Relaxed structures from a DFT study of the Σ61 (11 1 0)[001] symmetric tilt grain boundary in bcc Mo

They can include metastable forms and reference structures, such as a clean host or a free molecule. Learned potentials proposed many of the starting structures, and made any amorphous part.

One form of the boundary (Mo98), relaxed in r2SCAN:
98
Lattice="3.1508 0 0 -1.5754 17.4007 0 0 0 28.2135" pbc="T T T"
Mo 0.788 8.58 0.475
Mo 0.788 5.443 1.025
Mo 0.788 2.297 1.236
Mo -0.788 16.532 1.296
Mo -0.788 13.38 1.403
Mo -0.788 10.261 1.778
Mo 2.363 7.14 2.354
Mo 2.363 4.021 2.729
Mo 2.363 0.869 2.835
Mo 0.788 15.104 2.896
Mo 0.788 11.958 3.106
Mo 0.788 8.821 3.656
Mo 0.788 5.716 4.177
Mo 0.788 2.602 4.377
Mo -0.788 16.842 4.422
Mo -0.788 13.674 4.519
Mo -0.788 10.513 4.876
Mo 2.363 7.382 5.548
Mo 2.363 4.322 5.925
Mo 2.363 1.16 5.975
Mo 0.788 15.396 5.999
Mo 0.788 12.236 6.149
Mo 0.788 9.017 6.823
Mo 0.788 2.852 7.54
Mo 0.788 6.036 7.488
Mo -0.788 13.946 7.576
Mo -0.788 17.078 7.551
Mo -0.788 10.756 7.823
Mo 2.363 1.299 9.119
Mo 2.363 4.507 9.119
Mo 2.363 7.75 9.119
Mo 0.788 12.481 9.119
Mo 0.788 15.554 9.119
Mo -0.788 10.756 10.415
Mo 0.788 2.852 10.699
Mo -0.788 13.946 10.662
Mo -0.788 17.078 10.688
Mo 0.788 6.036 10.75
Mo 0.788 9.017 11.415
Mo 0.788 12.236 12.09
Mo 0.788 15.396 12.239
Mo 2.363 1.16 12.263
Mo 2.363 4.322 12.313
Mo 2.363 7.382 12.691
Mo -0.788 10.513 13.362
Mo -0.788 13.674 13.719
Mo -0.788 16.842 13.816
Mo 0.788 2.602 13.861
Mo 0.788 5.716 14.061
Mo 0.788 8.821 14.582
Mo 0.788 11.958 15.132
Mo 0.788 15.104 15.343
Mo 2.363 0.869 15.403
Mo 2.363 4.021 15.509
Mo 2.363 7.14 15.885
Mo -0.788 10.261 16.46
Mo -0.788 13.38 16.835
Mo -0.788 16.532 16.942
Mo 0.788 2.297 17.002
Mo 0.788 5.443 17.213
Mo 0.788 8.58 17.763
Mo 0.788 11.685 18.284
Mo 2.363 0.559 18.529
Mo 0.788 14.799 18.484
Mo 2.363 3.726 18.626
Mo 2.363 6.888 18.983
Mo -0.788 10.019 19.654
Mo -0.788 13.079 20.032
Mo 0.788 2.004 20.106
Mo -0.788 16.241 20.082
Mo 0.788 5.165 20.255
Mo 0.788 8.384 20.93
Mo 0.788 11.365 21.595
Mo 0.788 14.549 21.646
Mo 2.363 0.323 21.657
Mo 2.363 3.455 21.683
Mo 2.363 6.645 21.93
Mo 0.788 1.846 23.226
Mo 0.788 4.92 23.226
Mo -0.788 9.651 23.226
Mo -0.788 12.894 23.226
Mo -0.788 16.102 23.226
Mo 2.363 6.645 24.522
Mo 2.363 0.323 24.794
Mo 2.363 3.455 24.769
Mo 0.788 14.549 24.805
Mo 0.788 11.365 24.857
Mo 0.788 8.384 25.521
Mo 0.788 5.165 26.196
Mo 0.788 2.004 26.345
Mo -0.788 13.079 26.42
Mo -0.788 16.241 26.37
Mo -0.788 10.019 26.797
Mo 2.363 6.888 27.469
Mo 2.363 3.726 27.826
Mo 2.363 0.559 27.923
Mo 0.788 14.799 27.968
Mo 0.788 11.685 28.168

One form of the boundary (Mo102), relaxed in r2SCAN:
102
Lattice="3.1508 0 0 -1.5754 17.4007 0 0 0 29.3196" pbc="T T T"
Mo 1.575 11.24 0.116
Mo 1.575 8.158 0.244
Mo 1.575 5.05 0.351
Mo 1.575 1.895 0.568
Mo 0 16.063 1.001
Mo 0 12.91 1.571
Mo 0 9.855 1.844
Mo 0 6.747 1.892
Mo 0 3.622 1.985
Mo 0 0.447 2.197
Mo 1.575 14.538 2.912
Mo 1.575 5.286 3.514
Mo 1.575 8.411 3.488
Mo 1.575 11.549 3.463
Mo 1.575 2.174 3.575
Mo 0 16.339 3.846
Mo 0 0.714 5.103
Mo 0 3.779 5.103
Mo 0 6.887 5.103
Mo 0 10.036 5.103
Mo 0 13.247 5.103
Mo 0 16.339 6.359
Mo 1.575 2.174 6.63
Mo 1.575 5.286 6.691
Mo 1.575 8.411 6.717
Mo 1.575 11.549 6.742
Mo 1.575 14.538 7.293
Mo 0 0.447 8.008
Mo 0 3.622 8.221
Mo 0 6.747 8.313
Mo 0 9.855 8.362
Mo 0 12.91 8.634
Mo 0 16.063 9.204
Mo 1.575 1.895 9.637
Mo 1.575 5.05 9.854
Mo 1.575 8.158 9.962
Mo 1.575 11.24 10.09
Mo 1.575 14.345 10.433
Mo 0 0.142 10.947
Mo 0 3.335 11.313
Mo 0 6.461 11.531
Mo 0 9.551 11.644
Mo 0 12.641 11.843
Mo 0 15.788 12.206
Mo 1.575 1.613 12.659
Mo 1.575 4.76 13.022
Mo 1.575 7.85 13.221
Mo 1.575 10.94 13.334
Mo 1.575 14.066 13.552
Mo 1.575 17.259 13.918
Mo 0 3.055 14.432
Mo 0 6.16 14.775
Mo 0 9.243 14.903
Mo 0 12.351 15.011
Mo 0 15.506 15.228
Mo 1.575 1.338 15.661
Mo 1.575 4.491 16.231
Mo 1.575 7.545 16.504
Mo 1.575 10.653 16.552
Mo 1.575 13.779 16.644
Mo 1.575 16.953 16.857
Mo 0 2.862 17.572
Mo 0 5.852 18.123
Mo 0 8.99 18.148
Mo 0 12.115 18.174
Mo 0 15.227 18.235
Mo 1.575 1.062 18.506
Mo 1.575 4.154 19.762
Mo 1.575 7.364 19.762
Mo 1.575 10.514 19.762
Mo 1.575 13.621 19.762
Mo 1.575 16.687 19.762
Mo 1.575 1.062 21.019
Mo 0 15.227 21.29
Mo 0 5.852 21.402
Mo 0 8.99 21.377
Mo 0 12.115 21.351
Mo 0 2.862 21.953
Mo 1.575 16.953 22.668
Mo 1.575 13.779 22.88
Mo 1.575 7.545 23.021
Mo 1.575 10.653 22.973
Mo 1.575 4.491 23.294
Mo 1.575 1.338 23.864
Mo 0 15.506 24.297
Mo 0 12.351 24.514
Mo 0 9.243 24.621
Mo 0 6.16 24.749
Mo 0 3.055 25.093
Mo 1.575 17.259 25.607
Mo 1.575 14.066 25.973
Mo 1.575 10.94 26.191
Mo 1.575 7.85 26.304
Mo 1.575 4.76 26.503
Mo 1.575 1.613 26.865
Mo 0 15.788 27.319
Mo 0 12.641 27.682
Mo 0 9.551 27.881
Mo 0 6.461 27.994
Mo 0 3.335 28.212
Mo 0 0.142 28.577
Mo 1.575 14.345 29.091

One form of the boundary (Mo198), relaxed in r2SCAN:
198
Lattice="6.3016 0 0 1.5754 17.4007 0 0 0 28.5331" pbc="T T T"
Mo 3.984 10.281 0.353
Mo 7.134 10.278 0.36
Mo 0.833 7.118 0.941
Mo 3.983 7.122 0.933
Mo 0.82 3.993 1.31
Mo 3.975 3.991 1.302
Mo 0.815 0.86 1.427
Mo 3.966 0.861 1.429
Mo 2.392 15.122 1.492
Mo 5.544 15.122 1.49
Mo 2.403 11.981 1.693
Mo 5.554 11.986 1.702
Mo 2.408 8.819 2.215
Mo 5.565 8.83 2.178
Mo 2.41 5.684 2.721
Mo 5.562 5.693 2.74
Mo 2.393 2.582 2.98
Mo 5.54 2.587 2.98
Mo 3.962 16.848 3.036
Mo 7.113 16.846 3.035
Mo 3.966 13.701 3.126
Mo 7.121 13.698 3.126
Mo 3.975 10.546 3.409
Mo 7.141 10.536 3.428
Mo 0.851 7.367 4.086
Mo 4.005 7.37 4.057
Mo 0.814 4.299 4.52
Mo 3.982 4.292 4.512
Mo 0.807 1.158 4.608
Mo 3.958 1.152 4.608
Mo 2.383 15.409 4.636
Mo 5.533 15.405 4.633
Mo 2.398 12.266 4.753
Mo 5.552 12.264 4.759
Mo 5.584 9.112 5.189
Mo 2.449 9.021 5.335
Mo 2.448 5.951 5.938
Mo 5.553 6.057 6.057
Mo 2.38 2.845 6.181
Mo 5.528 2.859 6.186
Mo 7.102 13.947 6.225
Mo 3.956 13.956 6.223
Mo 3.948 17.084 6.2
Mo 7.099 17.085 6.199
Mo 3.941 10.841 6.361
Mo 7.181 10.799 6.395
Mo 1.149 7.599 7.331
Mo 0.785 1.306 7.779
Mo 3.937 1.307 7.782
Mo 0.779 4.514 7.786
Mo 3.942 4.516 7.775
Mo 5.513 9.126 7.781
Mo 5.512 12.437 7.781
Mo 2.362 12.458 7.78
Mo 5.512 15.549 7.781
Mo 2.361 15.551 7.781
Mo 3.57 7.605 8.231
Mo 3.844 10.8 9.167
Mo 7.084 10.841 9.2
Mo 3.922 13.947 9.336
Mo 7.069 13.957 9.337
Mo 2.342 2.845 9.378
Mo 5.496 2.861 9.376
Mo 3.926 17.082 9.361
Mo 7.076 17.088 9.362
Mo 5.47 6.059 9.501
Mo 2.274 5.951 9.622
Mo 2.275 9.021 10.224
Mo 5.441 9.113 10.373
Mo 2.326 12.267 10.807
Mo 5.474 12.265 10.804
Mo 2.34 15.41 10.925
Mo 5.492 15.406 10.928
Mo 0.766 1.156 10.951
Mo 3.916 1.156 10.954
Mo 0.741 4.293 11.048
Mo 3.91 4.3 11.041
Mo 0.719 7.371 11.504
Mo 3.873 7.368 11.475
Mo 3.886 10.537 12.133
Mo 7.052 10.547 12.152
Mo 3.904 13.699 12.436
Mo 7.06 13.703 12.435
Mo 3.914 16.847 12.525
Mo 7.064 16.849 12.525
Mo 2.332 2.583 12.581
Mo 5.487 2.587 12.581
Mo 2.314 5.685 12.839
Mo 5.464 5.693 12.82
Mo 2.318 8.82 13.347
Mo 5.462 8.83 13.383
Mo 2.323 11.982 13.867
Mo 5.474 11.987 13.859
Mo 0.761 0.862 14.131
Mo 3.91 0.861 14.134
Mo 2.333 15.124 14.069
Mo 5.483 15.121 14.071
Mo 0.751 3.993 14.258
Mo 3.906 3.993 14.251
Mo 0.743 7.123 14.627
Mo 3.893 7.12 14.62
Mo 3.894 10.279 15.2
Mo 7.044 10.283 15.208
Mo 3.902 13.409 15.569
Mo 7.057 13.408 15.577
Mo 3.911 16.54 15.695
Mo 7.062 16.54 15.693
Mo 2.332 2.279 15.757
Mo 5.485 2.279 15.759
Mo 2.323 5.415 15.969
Mo 5.474 5.42 15.96
Mo 2.312 8.57 16.444
Mo 5.469 8.582 16.481
Mo 2.315 11.708 17.006
Mo 5.467 11.717 16.988
Mo 2.337 14.814 17.246
Mo 5.484 14.819 17.246
Mo 0.764 0.554 17.302
Mo 3.915 0.553 17.303
Mo 0.756 3.703 17.392
Mo 3.911 3.7 17.392
Mo 0.736 6.865 17.695
Mo 3.902 6.855 17.676
Mo 3.872 10.031 18.324
Mo 7.026 10.034 18.353
Mo 3.895 13.109 18.779
Mo 7.063 13.102 18.786
Mo 2.343 1.996 18.9
Mo 5.494 1.992 18.902
Mo 3.919 16.248 18.874
Mo 7.07 16.242 18.874
Mo 2.325 5.137 19.025
Mo 5.479 5.135 19.02
Mo 2.293 8.289 19.456
Mo 5.428 8.38 19.602
Mo 5.429 11.45 20.204
Mo 2.324 11.344 20.323
Mo 5.497 14.556 20.448
Mo 0.778 0.316 20.466
Mo 3.929 0.317 20.466
Mo 3.921 3.444 20.49
Mo 0.775 3.454 20.491
Mo 2.349 14.541 20.453
Mo 3.936 6.56 20.628
Mo 0.696 6.602 20.661
Mo 6.728 9.802 21.597
Mo 5.516 1.85 22.047
Mo 2.365 1.852 22.047
Mo 5.515 4.943 22.047
Mo 2.365 4.964 22.048
Mo 2.364 8.275 22.048
Mo 3.935 12.885 22.041
Mo 3.94 16.094 22.049
Mo 7.092 16.095 22.046
Mo 7.098 12.887 22.053
Mo 4.307 9.796 22.497
Mo 4.033 6.601 23.433
Mo 0.793 6.56 23.467
Mo 0.801 0.313 23.628
Mo 3.951 0.319 23.628
Mo 0.808 3.444 23.604
Mo 3.954 3.454 23.602
Mo 2.381 14.54 23.642
Mo 5.535 14.556 23.645
Mo 2.407 11.342 23.767
Mo 5.602 11.45 23.888
Mo 5.602 8.38 24.491
Mo 2.436 8.288 24.639
Mo 2.403 5.136 25.07
Mo 5.551 5.134 25.074
Mo 2.385 1.995 25.195
Mo 5.537 1.991 25.192
Mo 3.96 16.244 25.221
Mo 7.111 16.245 25.218
Mo 3.967 13.101 25.308
Mo 7.136 13.108 25.314
Mo 4.004 10.033 25.742
Mo 7.158 10.029 25.77
Mo 0.825 6.854 26.419
Mo 3.991 6.864 26.399
Mo 0.817 3.698 26.702
Mo 3.972 3.702 26.702
Mo 0.813 0.552 26.791
Mo 3.963 0.553 26.792
Mo 2.39 14.813 26.847
Mo 5.545 14.818 26.848
Mo 2.413 11.708 27.087
Mo 5.563 11.716 27.105
Mo 2.415 8.57 27.649
Mo 5.559 8.581 27.613
Mo 2.403 5.414 28.125
Mo 5.554 5.418 28.134
Mo 2.394 2.279 28.338
Mo 5.544 2.277 28.335
Mo 3.967 16.54 28.401
Mo 7.116 16.538 28.398
Mo 3.971 13.408 28.517
Mo 7.126 13.407 28.525

The cleaved cell (Mo98), relaxed in r2SCAN:
98
Lattice="3.1508 0 0 -1.5754 17.4007 0 0 0 41.2135" pbc="T T F"
Mo 0.788 12.473 6.976
Mo 0.788 15.598 7.209
Mo 2.363 1.336 7.414
Mo 2.363 4.533 7.655
Mo 2.363 7.759 8.005
Mo -0.787 10.909 8.173
Mo -0.787 13.977 8.464
Mo -0.787 17.088 8.668
Mo 0.788 2.838 8.868
Mo 0.788 5.994 9.147
Mo 0.788 9.115 9.528
Mo 0.788 12.244 9.945
Mo 0.788 15.377 10.232
Mo 2.363 1.121 10.408
Mo 2.363 4.28 10.627
Mo 2.363 7.433 10.971
Mo -0.787 10.548 11.322
Mo -0.787 13.676 11.638
Mo -0.787 16.814 11.832
Mo 0.788 2.56 12.014
Mo 0.788 5.717 12.289
Mo 0.788 8.859 12.712
Mo 0.788 11.968 13.1
Mo 0.788 15.08 13.362
Mo 2.363 0.828 13.521
Mo 2.363 4 13.714
Mo 2.363 7.17 14.068
Mo -0.787 10.294 14.499
Mo -0.787 13.388 14.826
Mo -0.787 16.512 14.978
Mo 0.788 2.27 15.116
Mo 0.788 5.439 15.366
Mo 0.788 8.603 15.877
Mo 0.788 11.695 16.322
Mo 0.788 14.787 16.536
Mo 2.363 0.531 16.637
Mo 2.363 3.713 16.773
Mo 2.363 6.906 17.121
Mo -0.787 10.039 17.724
Mo -0.787 13.085 18.079
Mo -0.787 16.224 18.144
Mo 0.788 1.981 18.208
Mo 0.788 5.152 18.373
Mo 0.788 8.41 19.043
Mo 0.788 11.375 19.682
Mo 0.788 14.538 19.734
Mo 2.363 0.3 19.767
Mo 2.363 3.436 19.801
Mo 2.363 6.661 20.035
Mo 0.788 1.829 21.315
Mo 0.788 4.906 21.316
Mo -0.787 9.662 21.334
Mo -0.787 12.896 21.309
Mo -0.787 16.085 21.307
Mo 2.363 6.645 22.6
Mo 2.363 0.305 22.905
Mo 2.363 3.437 22.867
Mo 0.788 14.544 22.922
Mo 0.788 11.378 22.967
Mo 0.788 8.398 23.612
Mo 0.788 5.171 24.264
Mo 0.788 1.99 24.425
Mo -0.787 13.082 24.538
Mo -0.787 16.224 24.471
Mo -0.787 10.034 24.903
Mo 2.363 6.903 25.533
Mo 2.363 3.715 25.907
Mo 2.363 0.542 26.044
Mo 0.788 14.8 26.125
Mo 0.788 11.701 26.321
Mo 0.788 8.606 26.776
Mo 0.788 5.453 27.265
Mo 0.788 2.276 27.503
Mo -0.787 16.51 27.625
Mo -0.787 13.381 27.769
Mo -0.787 10.283 28.118
Mo 2.363 7.158 28.6
Mo 2.363 3.999 28.985
Mo 2.363 0.838 29.172
Mo 0.788 15.101 29.309
Mo 0.788 11.98 29.534
Mo 0.788 8.855 29.933
Mo 0.788 5.728 30.324
Mo 0.788 2.563 30.596
Mo -0.787 16.803 30.76
Mo -0.787 13.675 30.927
Mo -0.787 10.554 31.27
Mo 2.363 7.414 31.757
Mo 2.363 4.277 32.121
Mo 2.363 1.116 32.329
Mo 0.788 15.379 32.488
Mo 0.788 12.287 32.712
Mo 0.788 9.232 33.067
Mo 0.788 6.054 33.275
Mo 0.788 2.8 33.576
Mo -0.787 17.013 33.766
Mo -0.787 13.904 33.965
Mo -0.787 10.813 34.238

The cleaved cell (Mo98), relaxed in r2SCAN:
98
Lattice="3.1508 0 0 -1.5754 17.4007 0 0 0 41.2135" pbc="T T F"
Mo 2.363 1.289 6.538
Mo 2.363 4.56 6.785
Mo -0.787 10.806 7.459
Mo -0.787 13.962 7.74
Mo -0.787 17.136 7.75
Mo 0.788 2.829 7.96
Mo 0.788 5.933 8.233
Mo 0.788 9.206 8.634
Mo 0.788 12.274 8.959
Mo 0.788 15.351 9.207
Mo 2.363 1.096 9.48
Mo 2.363 4.283 9.702
Mo 2.363 7.434 9.942
Mo -0.787 10.551 10.412
Mo -0.787 13.676 10.756
Mo -0.787 16.796 10.908
Mo 0.788 2.558 11.098
Mo 0.788 5.744 11.354
Mo 0.788 8.849 11.754
Mo 0.788 11.971 12.149
Mo 0.788 15.088 12.4
Mo 2.363 0.826 12.577
Mo 2.363 3.996 12.766
Mo 2.363 7.162 13.108
Mo -0.787 10.289 13.568
Mo -0.787 13.385 13.912
Mo -0.787 16.511 14.054
Mo 0.788 2.275 14.19
Mo 0.788 5.449 14.425
Mo 0.788 8.602 14.912
Mo 0.788 11.697 15.374
Mo 0.788 14.792 15.587
Mo 2.363 0.532 15.685
Mo 2.363 3.713 15.823
Mo 2.363 6.906 16.174
Mo -0.787 10.039 16.782
Mo -0.787 13.084 17.149
Mo -0.787 16.226 17.219
Mo 0.788 1.988 17.276
Mo 0.788 5.171 17.434
Mo 0.788 8.405 18.084
Mo 0.788 11.368 18.74
Mo 2.363 0.302 18.813
Mo 2.363 3.438 18.849
Mo 0.788 14.538 18.788
Mo 2.363 6.662 19.104
Mo 0.788 1.828 20.386
Mo 0.788 4.904 20.377
Mo -0.787 9.671 20.421
Mo -0.787 12.899 20.381
Mo -0.787 16.085 20.383
Mo 2.363 6.637 21.677
Mo 2.363 3.436 21.916
Mo 2.363 0.303 21.955
Mo 0.788 11.385 22.024
Mo 0.788 14.547 21.976
Mo 0.788 8.403 22.645
Mo 0.788 5.153 23.33
Mo 0.788 1.985 23.498
Mo -0.787 13.087 23.607
Mo -0.787 16.227 23.552
Mo -0.787 10.035 23.958
Mo 2.363 6.899 24.596
Mo 2.363 3.714 24.955
Mo 2.363 0.538 25.091
Mo 0.788 14.797 25.177
Mo 0.788 11.699 25.369
Mo 0.788 8.605 25.807
Mo 0.788 5.439 26.337
Mo 0.788 2.273 26.584
Mo -0.787 16.517 26.72
Mo -0.787 13.388 26.854
Mo -0.787 10.288 27.181
Mo 2.363 7.163 27.649
Mo 2.363 4.006 28.035
Mo 2.363 0.836 28.225
Mo 0.788 15.094 28.351
Mo 0.788 11.977 28.576
Mo 0.788 8.861 28.96
Mo 0.788 5.703 29.421
Mo 0.788 2.559 29.661
Mo -0.787 16.825 29.867
Mo -0.787 13.674 30.036
Mo -0.787 10.548 30.348
Mo 2.363 7.43 30.733
Mo 2.363 4.27 31.191
Mo 2.363 1.15 31.394
Mo 0.788 15.383 31.473
Mo 0.788 12.243 31.713
Mo 0.788 9.147 32.125
Mo 0.788 6.103 32.53
Mo 0.788 2.813 32.619
Mo -0.787 17.002 33.016
Mo -0.787 13.941 33.202
Mo -0.787 10.888 33.496
Mo 2.363 7.725 33.661
Mo 0.788 15.624 34.431
Mo 0.788 12.481 34.676
